Relaxed structures: Sn(100) on PbWO4(101) (scheelite structure)

The metal film is strained to fit the substrate, and the learned potential PET-MAD placed it. DFT then relaxed the substrate's upper half and the film's two nearest planes, with the rest of the film rigid.

The strained film alone (64 Sn atoms), relaxed in r2SCAN+rVV10:
64
Lattice="-4.1849 -10.0697 0 12.1148 -5.0349 0 0 0 31.5542" pbc="T T F"
Sn 6.05 -12.341 16.766
Sn -2.986 -8.429 16.77
Sn 8.213 -7.186 16.78
Sn 4.82 -2.888 16.822
Sn -0.014 -9.826 16.931
Sn 2.583 -7.874 16.915
Sn 2.156 -4.651 16.932
Sn -0.968 -3.505 16.87
Sn 3.089 -10.949 17.034
Sn 8.633 -10.382 17.034
Sn 5.733 -9.199 17.008
Sn -0.318 -6.643 16.996
Sn 5.102 -6.069 16.957
Sn 10.829 -5.401 17.042
Sn 7.72 -4.084 16.994
Sn 1.615 -1.577 17.02
Sn 6.137 -12.321 19.769
Sn -2.983 -8.484 19.774
Sn 8.192 -7.224 19.78
Sn -0.848 -3.504 19.844
Sn 4.69 -2.862 19.818
Sn 0.088 -9.796 19.884
Sn 5.614 -9.165 19.949
Sn 2.608 -7.843 19.879
Sn -0.432 -6.641 19.936
Sn 5.211 -6.033 19.91
Sn 2.138 -4.708 19.892
Sn 7.735 -4.067 19.94
Sn 1.691 -1.55 19.95
Sn 3.073 -11.004 19.958
Sn 8.68 -10.359 19.968
Sn 10.737 -5.384 19.974
Sn 5.793 -12.515 22.899
Sn 3.405 -10.784 22.899
Sn 8.354 -10.627 22.899
Sn -0.264 -9.998 22.899
Sn 5.965 -8.896 22.899
Sn -2.653 -8.267 22.899
Sn 2.296 -8.109 22.899
Sn 8.526 -7.008 22.899
Sn -0.092 -6.379 22.899
Sn 4.857 -6.221 22.899
Sn 11.086 -5.12 22.899
Sn 2.468 -4.491 22.899
Sn 7.418 -4.333 22.899
Sn -1.2 -3.704 22.899
Sn 5.029 -2.603 22.899
Sn 1.36 -1.816 22.899
Sn 6.433 -12.043 25.833
Sn 2.765 -11.256 25.833
Sn 8.994 -10.155 25.833
Sn 0.376 -9.525 25.833
Sn 5.325 -9.368 25.833
Sn -3.293 -8.739 25.833
Sn 2.936 -7.637 25.833
Sn 7.886 -7.48 25.833
Sn -0.732 -6.851 25.833
Sn 5.497 -5.749 25.833
Sn 10.446 -5.592 25.833
Sn 1.828 -4.963 25.833
Sn 8.058 -3.861 25.833
Sn -0.56 -3.232 25.833
Sn 4.389 -3.075 25.833
Sn 2 -1.344 25.833

The substrate's slab alone (64 O, 16 Pb and 16 W atoms), relaxed in r2SCAN+rVV10:
96
Lattice="-4.1849 -10.0697 0 12.1148 -5.0349 0 0 0 31.5542" pbc="T T F"
O 1.04 -11.206 5.5
O 8.144 -11.206 5.5
O 3.133 -6.171 5.5
O 10.236 -6.171 5.5
Pb 3.536 -10.464 5.634
Pb -1.475 -5.429 5.634
Pb 5.629 -5.43 5.634
Pb 0.618 -0.395 5.634
O 5.414 -11.973 6.036
O 0.403 -6.939 6.036
O 7.507 -6.939 6.036
O 2.495 -1.904 6.036
O -1.519 -9.177 6.412
O 5.584 -9.177 6.412
O 0.573 -4.143 6.412
O 7.677 -4.143 6.412
W 7.072 -11.947 6.676
W 2.061 -6.912 6.676
W 9.164 -6.912 6.676
W 4.153 -1.877 6.676
O 7.648 -13.661 6.914
O 2.637 -8.626 6.914
O 9.741 -8.626 6.914
O 4.729 -3.591 6.914
O 2.977 -11.619 7.589
O -2.035 -6.584 7.589
O 5.069 -6.584 7.589
O 0.058 -1.549 7.589
W -1.454 -8.277 7.921
W 5.65 -8.277 7.921
W 0.639 -3.242 7.921
W 7.742 -3.242 7.921
O 0.08 -11.069 8.24
O 7.184 -11.069 8.24
O 2.173 -6.034 8.24
O 9.276 -6.034 8.24
O 5.185 -13.206 8.644
O 0.174 -8.171 8.644
O 7.277 -8.171 8.644
O 2.266 -3.136 8.644
O -2.475 -9.197 9.067
O 4.629 -9.197 9.067
O -0.382 -4.162 9.067
O 6.721 -4.162 9.067
Pb 2.093 -9.726 9.182
Pb 9.196 -9.726 9.182
Pb 4.185 -4.692 9.182
Pb 11.289 -4.692 9.182
Pb -1.376 -11.193 10.389
Pb 5.728 -11.193 10.389
Pb 0.717 -6.158 10.389
Pb 7.82 -6.158 10.389
O 3.148 -11.867 10.479
O -1.863 -6.832 10.479
O 5.241 -6.832 10.479
O 0.23 -1.797 10.479
O 7.578 -12.804 10.931
O 2.567 -7.77 10.931
O 9.671 -7.77 10.931
O 4.66 -2.735 10.931
O 0.597 -9.906 11.332
O 7.7 -9.906 11.332
O 2.689 -4.871 11.332
O 9.793 -4.871 11.332
W -2.896 -7.687 11.645
W 4.208 -7.687 11.645
W -0.803 -2.653 11.645
W 6.3 -2.653 11.645
O -2.322 -9.381 11.99
O 4.782 -9.381 11.99
O -0.229 -4.346 11.99
O 6.874 -4.346 11.99
O 5.158 -12.339 12.655
O 0.147 -7.305 12.655
O 7.25 -7.305 12.655
O 2.239 -2.27 12.655
W 5.738 -14.046 12.89
W 0.727 -9.011 12.89
W 7.831 -9.011 12.89
W 2.819 -3.977 12.89
O 2.22 -11.781 13.133
O -2.791 -6.746 13.133
O 4.313 -6.746 13.133
O -0.698 -1.711 13.133
O 7.404 -14.018 13.52
O 2.393 -8.983 13.52
O 9.496 -8.983 13.52
O 4.485 -3.949 13.52
Pb -2.887 -10.529 13.933
Pb 4.216 -10.529 13.933
Pb -0.795 -5.494 13.933
Pb 6.309 -5.494 13.933
O -0.334 -9.752 14.068
O 6.769 -9.752 14.068
O 1.758 -4.717 14.068
O 8.862 -4.717 14.068

The strained film alone (64 Sn atoms), relaxed in r2SCAN+rVV10:
64
Lattice="-4.1849 -10.0697 0 12.1148 -5.0349 0 0 0 31.5542" pbc="T T F"
Sn 5.928 -11.812 16.335
Sn 3.093 -10.465 16.336
Sn 8.488 -9.924 16.335
Sn -0.129 -9.295 16.335
Sn 5.654 -8.577 16.336
Sn -2.964 -7.948 16.336
Sn 2.431 -7.407 16.335
Sn 8.214 -6.689 16.336
Sn -0.404 -6.06 16.336
Sn 4.992 -5.519 16.335
Sn 10.775 -4.801 16.336
Sn 2.157 -4.172 16.336
Sn 7.552 -3.631 16.335
Sn -1.066 -3.001 16.335
Sn 4.717 -2.284 16.336
Sn 1.495 -1.113 16.335
Sn 6.139 -11.707 19.276
Sn 2.885 -10.566 19.276
Sn 8.7 -9.819 19.276
Sn 0.082 -9.19 19.276
Sn 5.446 -8.678 19.276
Sn -3.172 -8.048 19.276
Sn 2.642 -7.302 19.276
Sn 8.006 -6.79 19.276
Sn -0.612 -6.16 19.276
Sn 5.203 -5.414 19.276
Sn 10.567 -4.902 19.276
Sn 1.949 -4.272 19.276
Sn 7.763 -3.526 19.276
Sn -0.855 -2.896 19.276
Sn 4.509 -2.384 19.276
Sn 1.706 -1.008 19.276
Sn 5.705 -12.005 22.265
Sn 3.316 -10.275 22.265
Sn 8.266 -10.117 22.265
Sn -0.352 -9.488 22.265
Sn 5.877 -8.387 22.265
Sn -2.741 -7.757 22.265
Sn 2.208 -7.6 22.265
Sn 8.438 -6.498 22.265
Sn -0.18 -5.869 22.265
Sn 4.769 -5.712 22.265
Sn 10.998 -4.61 22.265
Sn 2.38 -3.981 22.265
Sn 7.329 -3.824 22.265
Sn -1.289 -3.194 22.265
Sn 4.941 -2.093 22.265
Sn 1.272 -1.306 22.265
Sn 6.345 -11.533 25.198
Sn 2.676 -10.747 25.198
Sn 8.906 -9.645 25.198
Sn 0.288 -9.016 25.198
Sn 5.237 -8.859 25.198
Sn -3.381 -8.229 25.198
Sn 2.848 -7.128 25.198
Sn 7.797 -6.97 25.198
Sn -0.821 -6.341 25.198
Sn 5.409 -5.24 25.198
Sn 10.358 -5.082 25.198
Sn 1.74 -4.453 25.198
Sn 7.969 -3.352 25.198
Sn -0.649 -2.722 25.198
Sn 4.301 -2.565 25.198
Sn 1.912 -0.834 25.198
